Relaxed crystal structures

In2V2Te5 (P63/mmc), relaxed in r2SCAN+rVV10:
{"group": "P6_3/mmc", "cell": {"a": 4.01, "c": 35.2}, "sites": [["In", "4f", "1/3", "2/3", 0.6926], ["V", "4e", 0, 0, 0.0833], ["Te", "2c", "1/3", "2/3", 0.25], ["Te", "4f", "1/3", "2/3", 0.1304], ["Te", "4f", "1/3", "2/3", 0.5428]]}

In2V2Te5 (P63/mmc), relaxed in r2SCAN+rVV10:
{"group": "P6_3/mmc", "cell": {"a": 4.284, "c": 34.503}, "sites": [["Te", "2c", "1/3", "2/3", 0.25], ["V", "4e", 0, 0, 0.2067], ["Te", "4f", "2/3", "1/3", 0.1682], ["In", "4f", "2/3", "1/3", 0.089], ["Te", "4f", "1/3", "2/3", 0.0491]]}

In2V2Te5 (R-3m), relaxed in r2SCAN+rVV10:
{"group": "R-3m", "cell": {"a": 4.273, "c": 52.171}, "sites": [["Te", "3a", 0, 0, 0], ["V", "6c", 0, 0, 0.363], ["Te", "6c", 0, 0, 0.722], ["In", "6c", 0, 0, 0.7743], ["Te", "6c", 0, 0, 0.1341]]}

In2V2Te5 (P3m1), relaxed in r2SCAN+rVV10:
{"group": "P3m1", "cell": {"a": 4.226, "c": 16.901}, "sites": [["Te", "1a", 0, 0, 0.1], ["In", "1c", "2/3", "1/3", 0.1826], ["Te", "1c", "2/3", "1/3", 0.3447], ["V", "1b", "1/3", "2/3", 0.4249], ["Te", "1a", 0, 0, 0.5146], ["V", "1b", "1/3", "2/3", 0.5991], ["Te", "1c", "2/3", "1/3", 0.6937], ["In", "1a", 0, 0, 0.8149], ["Te", "1b", "1/3", "2/3", 0.9036]]}

In2V2Te5 (Cmcm), relaxed in r2SCAN+rVV10:
{"group": "Cmcm", "cell": {"a": 4.074, "b": 13.995, "c": 17.196}, "sites": [["In", "4a", 0, 0, 0], ["V", "8f", 0, 0.2721, 0.1051], ["In", "4c", 0, 0.5341, 0.25], ["Te", "4c", 0, 0.1944, 0.25], ["Te", "8f", 0, 0.3483, 0.5482], ["Te", "8f", 0, 0.0977, 0.6437]]}

In2V2Te5 (P-6m2), relaxed in r2SCAN+rVV10:
{"group": "P-6m2", "cell": {"a": 4.161, "c": 18.06}, "sites": [["Te", "1a", 0, 0, 0], ["V", "2h", "1/3", "2/3", 0.0868], ["Te", "2i", "2/3", "1/3", 0.1597], ["Te", "2h", "1/3", "2/3", 0.3421], ["In", "2i", "2/3", "1/3", 0.4233]]}

In2V2Te5 (P-3m1), relaxed in r2SCAN+rVV10:
{"group": "P-3m1", "cell": {"a": 4.288, "c": 137.717}, "sites": [["V", "1a", 0, 0, 0], ["V", "2c", 0, 0, 0.021], ["V", "2c", 0, 0, 0.042], ["V", "2c", 0, 0, 0.063], ["V", "2c", 0, 0, 0.0843], ["V", "2c", 0, 0, 0.188], ["V", "2c", 0, 0, 0.292], ["V", "2c", 0, 0, 0.396], ["V", "1b", 0, 0, 0.5], ["Te", "2d", "1/3", "2/3", 0.0105], ["Te", "2d", "2/3", "1/3", 0.0315], ["Te", "2d", "1/3", "2/3", 0.0525], ["Te", "2d", "2/3", "1/3", 0.0735], ["Te", "2d", "1/3", "2/3", 0.0939], ["In", "2d", "1/3", "2/3", 0.1138], ["Te", "2d", "2/3", "1/3", 0.1238], ["Te", "2d", "1/3", "2/3", 0.1483], ["In", "2d", "2/3", "1/3", 0.1583], ["Te", "2d", "2/3", "1/3", 0.1781], ["Te", "2d", "1/3", "2/3", 0.1979], ["In", "2d", "1/3", "2/3", 0.2178], ["Te", "2d", "2/3", "1/3", 0.2277], ["Te", "2d", "1/3", "2/3", 0.2523], ["In", "2d", "2/3", "1/3", 0.2623], ["Te", "2d", "2/3", "1/3", 0.2821], ["Te", "2d", "1/3", "2/3", 0.3019], ["In", "2d", "1/3", "2/3", 0.3217], ["Te", "2d", "2/3", "1/3", 0.3317], ["Te", "2d", "1/3", "2/3", 0.3563], ["In", "2d", "2/3", "1/3", 0.3663], ["Te", "2d", "2/3", "1/3", 0.3861], ["Te", "2d", "1/3", "2/3", 0.4059], ["In", "2d", "1/3", "2/3", 0.4257], ["Te", "2d", "2/3", "1/3", 0.4357], ["Te", "2d", "1/3", "2/3", 0.4603], ["In", "2d", "2/3", "1/3", 0.4703], ["Te", "2d", "2/3", "1/3", 0.4901]]}

In2V2Te5 (P3m1), relaxed in r2SCAN+rVV10:
{"group": "P3m1", "cell": {"a": 4.172, "c": 17.31}, "sites": [["Te", "1a", 0, 0, 0.05], ["In", "1c", "2/3", "1/3", 0.1324], ["Te", "1c", "2/3", "1/3", 0.2913], ["V", "1b", "1/3", "2/3", 0.3706], ["Te", "1a", 0, 0, 0.4624], ["In", "1c", "2/3", "1/3", 0.5783], ["Te", "1b", "1/3", "2/3", 0.6903], ["V", "1a", 0, 0, 0.7871], ["Te", "1c", "2/3", "1/3", 0.8613]]}

Mg2In2Te5 (R-3m), no spin, relaxed in r2SCAN+rVV10:
{"group": "R-3m", "cell": {"a": 4.341, "c": 53.426}, "sites": [["Te", "3a", 0, 0, 0], ["Mg", "6c", 0, 0, 0.3655], ["Te", "6c", 0, 0, 0.7257], ["In", "6c", 0, 0, 0.7763], ["Te", "6c", 0, 0, 0.1348]]}

Mg2In2Te5 (P63/mmc), no spin, relaxed in r2SCAN+rVV10:
{"group": "P6_3/mmc", "cell": {"a": 4.343, "c": 35.59}, "sites": [["Te", "2c", "1/3", "2/3", 0.25], ["Mg", "4e", 0, 0, 0.2015], ["Te", "4f", "2/3", "1/3", 0.1616], ["In", "4f", "2/3", "1/3", 0.0855], ["Te", "4f", "1/3", "2/3", 0.0478]]}

In2V2Te5 (P63mc), relaxed in r2SCAN+rVV10:
{"group": "P6_3mc", "cell": {"a": 11.984, "c": 12.475}, "sites": [["In", "6c", 0.1213, 0.8787, 0], ["In", "6c", 0.1788, 0.8212, 0.2038], ["V", "6c", 0.428, 0.572, 0.7514], ["V", "6c", 0.4298, 0.5702, 0.5014], ["Te", "2a", 0, 0, 0.3972], ["Te", "2b", "1/3", "2/3", 0.3587], ["Te", "2b", "1/3", "2/3", 0.8983], ["Te", "6c", 0.2149, 0.7851, 0.6257], ["Te", "6c", 0.4593, 0.5407, 0.1272], ["Te", "12d", 0.0032, 0.3503, 0.3718]]}
